Relaxed structures: Pca21 HfO2(110) on F-43m ZnTe(110)

2 cells of HfO2(110) on 3 of ZnTe(110), with [1-10] along [1-1-2]; the film is strained by +4.6% and +2.9% in the plane and −2.1% along its normal. The learned potential PET-MAD placed the film on the substrate, for up to three pairs of terminations. DFT then relaxed up to 6 Å on each side of the interface, with the rest of the substrate held and the rest of the film rigid, and the same atoms of each slab alone.

The strained slab of Pca21 HfO2(110) alone (40 Hf and 80 O atoms), relaxed in r2SCAN+rVV10:
120
Lattice="4.303 6.0853 0 -8.606 6.0853 0 0 0 30.24" pbc="T T F"
O -0.621 2.446 6.977
O -4.924 5.489 6.977
O -0.008 7.464 6.971
O -4.311 10.507 6.971
O -3.001 3.939 7.229
O -7.304 6.981 7.229
Hf 1.27 3.039 7.448
Hf -3.033 6.082 7.448
O 1.664 5.112 7.492
Hf 3.709 6.244 7.467
O -2.639 8.154 7.492
Hf -0.594 9.287 7.467
O -1.27 5.36 8.265
O -5.573 8.402 8.265
Hf 0.447 6.412 8.639
Hf -3.856 9.454 8.638
Hf -1.767 3.22 8.67
Hf -6.07 6.263 8.67
O 2.555 7.172 8.971
O -1.748 10.214 8.97
O 0.382 3.21 9.162
O -3.921 6.253 9.162
O 0.329 8.597 9.166
O -3.974 11.639 9.166
O -2.127 4.14 10.49
O 1.308 5.423 10.452
O -6.43 7.183 10.489
O -2.995 8.466 10.452
O -0.969 6.811 10.693
O -5.272 9.854 10.693
Hf 3.349 6.043 10.799
Hf -0.954 9.086 10.799
Hf 1.363 3.09 10.948
Hf -2.94 6.133 10.948
O -0.486 1.89 11.325
O -4.789 4.933 11.325
O 0.777 8.267 11.861
O -3.526 11.309 11.861
Hf 0.259 6.146 12.277
Hf -4.044 9.189 12.277
Hf -1.85 3.213 12.393
Hf -6.153 6.255 12.393
O 0.321 4.014 12.505
O -3.982 7.056 12.505
O 2.397 6.045 12.649
O -1.906 9.087 12.649
O -1.93 5.379 12.677
O -6.233 8.421 12.677
O -0.931 2.233 14.028
O -5.234 5.276 14.028
O -0.105 7.056 14.055
O -4.408 10.099 14.055
O -3.199 3.611 14.202
O -7.502 6.653 14.202
Hf 1.138 2.872 14.312
Hf -3.165 5.915 14.312
Hf 3.376 5.989 14.426
Hf -0.927 9.032 14.426
O 1.563 4.809 14.863
O -2.74 7.852 14.863
O -1.47 5.095 15.381
O -5.773 8.137 15.381
Hf -1.98 2.98 15.817
Hf -6.283 6.023 15.817
Hf 0.214 6.132 15.933
Hf -4.089 9.175 15.933
O 2.385 6.933 16.045
O -1.918 9.976 16.045
O 0.158 2.878 16.189
O -4.145 5.921 16.189
O 0.135 8.298 16.217
O -4.168 11.34 16.217
O -2.343 3.89 17.596
O 1.133 5.152 17.568
O -6.646 6.933 17.596
O -3.17 8.195 17.568
O -1.135 6.53 17.742
O -5.438 9.572 17.742
Hf 3.202 5.792 17.852
Hf -1.101 8.834 17.852
Hf 1.137 2.823 17.966
Hf -3.166 5.866 17.966
O -0.676 1.643 18.404
O -4.979 4.686 18.404
O 0.595 8.008 18.929
O -3.708 11.05 18.929
Hf 0.084 5.849 19.297
Hf -4.219 8.892 19.297
Hf -2.026 3 19.447
Hf -6.329 6.042 19.447
O 0.104 3.77 19.553
O -4.199 6.813 19.553
O -2.126 5.128 19.794
O 2.231 5.76 19.758
O -6.429 8.17 19.794
O -2.072 8.803 19.758
O -1.158 1.946 21.089
O -5.462 4.989 21.089
O -0.357 6.752 21.085
O -4.66 9.795 21.085
O -3.364 3.38 21.287
O -7.667 6.422 21.287
Hf 0.958 2.567 21.626
Hf -3.345 5.61 21.626
Hf 3.221 5.736 21.572
Hf -1.081 8.779 21.572
O 1.371 4.54 21.981
O -2.932 7.583 21.981
Hf -2.115 2.593 22.788
O -1.717 4.899 22.781
Hf -6.418 5.636 22.788
Hf 0.103 5.973 22.797
O -6.02 7.942 22.781
Hf -4.2 9.016 22.797
O 2.134 6.639 23.03
O -2.169 9.682 23.03
O -0.193 2.642 23.282
O -4.495 5.684 23.282
O 0.049 7.956 23.277
O -4.253 10.998 23.277

The interface (40 Hf, 80 O, 27 Te and 27 Zn atoms), relaxed in r2SCAN+rVV10:
174
Lattice="4.303 6.0853 0 -8.606 6.0853 0 0 0 50.4" pbc="T T F"
Te -2.155 4.4 6.799
Te 2.148 4.4 6.799
Te -2.155 10.485 6.799
Zn -4.308 5.62 7.527
Zn -0.005 5.62 7.527
Zn -4.308 11.705 7.527
Zn -2.153 3.059 9.06
Zn 2.15 3.059 9.06
Zn -2.153 9.144 9.06
Te -0.003 1.528 9.165
Te -4.306 7.613 9.165
Te -0.003 7.614 9.165
Te -2.151 4.547 11.268
Te 2.152 4.547 11.268
Zn -4.302 6.075 11.312
Zn 0.001 6.075 11.312
Te -2.151 10.633 11.268
Zn -4.302 12.16 11.312
Te 0 1.521 13.434
Zn -2.151 3.043 13.434
Zn 2.151 3.043 13.434
Te -4.303 7.607 13.434
Te 0 7.607 13.434
Zn -2.151 9.128 13.434
Zn 0 0 15.586
Te -6.454 4.564 15.586
Te -2.151 4.564 15.586
Te 2.151 4.564 15.586
Zn -4.303 6.085 15.586
Zn 0 6.085 15.586
Te 0 1.521 17.737
Zn -2.151 3.043 17.737
Zn 2.151 3.043 17.737
Te -4.303 7.607 17.737
Te 0 7.607 17.737
Zn -2.151 9.128 17.737
Zn -4.312 12.129 19.835
Te -6.432 4.565 19.906
Te -2.165 4.572 19.874
Te 2.126 4.552 19.878
Zn -4.294 6.113 19.898
Zn -0.013 6.101 19.91
Te -0.051 1.526 21.938
Zn -2.202 3.029 21.986
Zn 2.108 3.046 22.041
Te -4.274 7.677 22.031
Te -0.037 7.57 22.117
Zn -2.131 9.176 22.105
Zn -4.439 11.703 23.546
Zn -4.227 5.888 23.904
Zn 0.173 5.985 24.212
Te -2.203 4.342 24.253
Te 2.124 4.277 24.289
Te -6.425 4.663 24.27
O 0.14 6.673 26.02
O -4.078 9.67 26.299
Hf -3.431 2.524 26.821
O -4.606 6.445 26.889
Hf -3.509 11.549 26.89
O -0.495 3.344 27.007
Hf -0.949 5.252 27.103
O 3.224 5.88 27.1
O -7.162 7.484 27.112
Hf -5.212 8.309 27.105
O -0.965 8.919 27.136
O -2.874 4.457 27.318
O 2.429 3.477 28.476
O -1.849 6.545 28.457
O 1.487 7.737 28.452
O -2.759 10.763 28.513
Hf 0.443 2.666 28.627
O 0.392 5.153 28.698
Hf -3.885 5.778 28.666
O -3.906 8.163 28.767
Hf 2.424 5.747 28.914
Hf -1.855 8.798 28.926
O -0.074 0.807 29.328
O -4.431 3.91 29.413
O -1.322 3.605 29.789
O -5.65 6.665 29.764
Hf -0.831 5.724 30.334
Hf -5.145 8.778 30.347
Hf -2.979 2.609 30.39
Hf -7.269 5.621 30.413
O -0.859 7.838 30.547
O -5.163 10.889 30.543
O 1.367 2.762 30.648
O -2.915 5.815 30.646
O 1.444 6.547 30.682
O -2.869 9.574 30.71
O -3.865 3.558 32.042
O -8.168 6.601 32.042
O -0.389 4.821 32.069
O -4.692 7.863 32.069
O -1.597 2.181 32.215
O -5.9 5.224 32.215
Hf 2.672 5.962 32.326
Hf -1.631 9.005 32.326
Hf 0.434 2.845 32.44
Hf -3.869 5.888 32.44
O 2.247 4.025 32.877
O -2.056 7.068 32.877
O 0.977 6.782 33.395
O -3.326 9.825 33.395
Hf -2.816 2.812 33.831
Hf -7.119 5.854 33.831
Hf -0.707 5.745 33.947
Hf -5.01 8.788 33.947
O -2.879 4.944 34.059
O -7.182 7.987 34.059
O -0.628 3.579 34.231
O 3.652 5.956 34.203
O -4.931 6.622 34.231
O -0.651 8.998 34.203
O -2.453 1.901 35.61
O -6.756 4.944 35.61
O -1.626 6.724 35.582
O -5.929 9.767 35.582
O 0.641 5.347 35.756
O -3.662 8.39 35.756
Hf 0.608 3.043 35.866
Hf -3.695 6.085 35.866
Hf 2.673 6.011 35.98
Hf -1.63 9.054 35.98
O 0.183 1.106 36.417
O -4.12 4.148 36.417
O -1.087 3.863 36.935
O -5.39 6.906 36.935
Hf -0.577 5.978 37.371
Hf -4.88 9.02 37.371
Hf -2.771 2.826 37.487
Hf -7.074 5.868 37.487
O -0.64 8.11 37.599
O -4.943 11.153 37.599
O 1.588 3.037 37.743
O -2.715 6.079 37.743
O 1.611 6.745 37.771
O -2.692 9.788 37.771
O -3.744 3.774 39.092
O -8.047 6.817 39.092
O -0.142 5.132 39.176
O -4.445 8.175 39.176
O -1.443 2.482 39.281
O -5.746 5.525 39.281
Hf 2.837 6.189 39.403
Hf -1.466 9.232 39.403
Hf 0.557 3.197 39.46
Hf -3.746 6.24 39.46
O 2.477 4.297 40.035
O -1.826 7.34 40.035
O 1.271 7.034 40.689
O -3.032 10.076 40.689
Hf -2.694 3.174 40.883
Hf -6.997 6.217 40.883
O 1.495 2.211 41.062
O -2.808 5.254 41.062
Hf -0.482 6.002 41.245
Hf -4.785 9.045 41.245
O -0.523 3.889 41.345
O 3.792 6.33 41.279
O -4.825 6.932 41.345
O -0.511 9.373 41.279
O -2.581 2.483 42.715
O -6.884 5.526 42.715
Hf 0.903 3.31 42.766
O 1.08 5.429 42.845
Hf -3.4 6.353 42.766
Hf 2.6 6.863 42.766
O -3.223 8.472 42.845
Hf -1.703 9.905 42.766
O -1.437 6.431 42.909
O -5.74 9.474 42.909
O -0.126 1.831 43.595
O -4.429 4.873 43.595

The strained slab of Pca21 HfO2(110) alone (40 Hf and 80 O atoms), relaxed in r2SCAN+rVV10:
120
Lattice="4.303 6.0853 0 -8.606 6.0853 0 0 0 30.72" pbc="T T F"
O 0.182 6.824 6.678
O -4.121 9.867 6.678
O -0.313 3.485 7.375
O -4.616 6.527 7.375
Hf -3.639 2.573 7.48
O -2.819 4.505 7.46
Hf -0.87 5.367 7.512
Hf -7.942 5.616 7.481
O -7.122 7.548 7.46
Hf -5.173 8.41 7.512
O 3.075 5.901 7.566
O -1.228 8.944 7.566
O 2.421 3.486 8.928
O -1.882 6.529 8.928
Hf 0.437 2.732 9.03
Hf -3.866 5.775 9.03
O 1.521 7.726 8.994
O -2.782 10.768 8.994
O 0.367 5.174 9.21
O -3.936 8.217 9.21
Hf 2.368 5.764 9.39
Hf -1.935 8.807 9.39
O 0.023 0.756 9.62
O -4.28 3.798 9.62
O -1.291 3.574 10.23
O -5.595 6.617 10.23
Hf -0.873 5.74 10.807
Hf -5.175 8.783 10.807
Hf -2.948 2.596 10.864
Hf -7.251 5.638 10.864
O -0.873 7.861 11.002
O -5.176 10.904 11.002
O 1.364 2.726 11.097
O -2.939 5.769 11.097
O 1.443 6.558 11.181
O -2.86 9.601 11.181
O -3.871 3.56 12.5
O -0.395 4.822 12.527
O -8.174 6.602 12.5
O -4.698 7.865 12.527
O -1.604 2.182 12.673
O -5.907 5.225 12.673
Hf 2.665 5.963 12.784
Hf -1.637 9.006 12.784
Hf 0.428 2.846 12.898
Hf -3.875 5.889 12.898
O 2.241 4.026 13.335
O -2.062 7.069 13.335
O 0.97 6.784 13.852
O -3.332 9.826 13.852
Hf -2.822 2.813 14.289
Hf -7.125 5.856 14.289
Hf -0.713 5.746 14.405
Hf -5.016 8.789 14.405
O -2.885 4.945 14.517
O -7.188 7.988 14.517
O -0.634 3.58 14.689
O 3.646 5.957 14.661
O -4.937 6.623 14.689
O -0.657 9 14.661
O -1.633 6.726 16.04
O -5.935 9.769 16.04
O -2.459 1.903 16.068
O -6.762 4.946 16.068
O 0.635 5.349 16.214
O -3.668 8.391 16.214
Hf 0.601 3.044 16.324
Hf -3.702 6.087 16.324
Hf 2.666 6.013 16.438
Hf -1.637 9.055 16.438
O 0.177 1.107 16.875
O -4.126 4.15 16.875
O -1.094 3.864 17.393
O -5.397 6.907 17.393
Hf -0.583 5.979 17.829
Hf -4.886 9.022 17.829
Hf -2.778 2.827 17.945
Hf -7.081 5.87 17.945
O -0.646 8.112 18.057
O -4.949 11.154 18.057
O 1.581 3.038 18.201
O -2.721 6.081 18.201
O 1.605 6.747 18.229
O -2.698 9.789 18.229
O -3.751 3.775 19.55
O -8.054 6.818 19.55
O -0.148 5.133 19.634
O -4.451 8.176 19.634
O -1.449 2.484 19.739
O -5.752 5.527 19.739
Hf 0.55 3.199 19.918
Hf -3.753 6.242 19.918
Hf 2.831 6.191 19.861
Hf -1.472 9.233 19.861
O 2.47 4.298 20.493
O -1.833 7.341 20.493
O 1.265 7.035 21.147
O -3.038 10.078 21.147
Hf -2.7 3.176 21.341
Hf -7.003 6.218 21.341
O 1.489 2.212 21.52
O -2.814 5.255 21.52
Hf -0.489 6.004 21.703
O 3.786 6.331 21.737
Hf -4.792 9.047 21.703
O -0.517 9.374 21.737
O -0.529 3.89 21.802
O -4.832 6.933 21.802
O -2.587 2.485 23.173
Hf 0.897 3.311 23.224
O -6.89 5.527 23.173
Hf -3.406 6.354 23.224
Hf 2.594 6.864 23.223
Hf -1.709 9.907 23.223
O 1.074 5.431 23.302
O -3.229 8.473 23.302
O -1.443 6.433 23.367
O -5.746 9.475 23.367
O -0.132 1.832 24.053
O -4.435 4.875 24.053
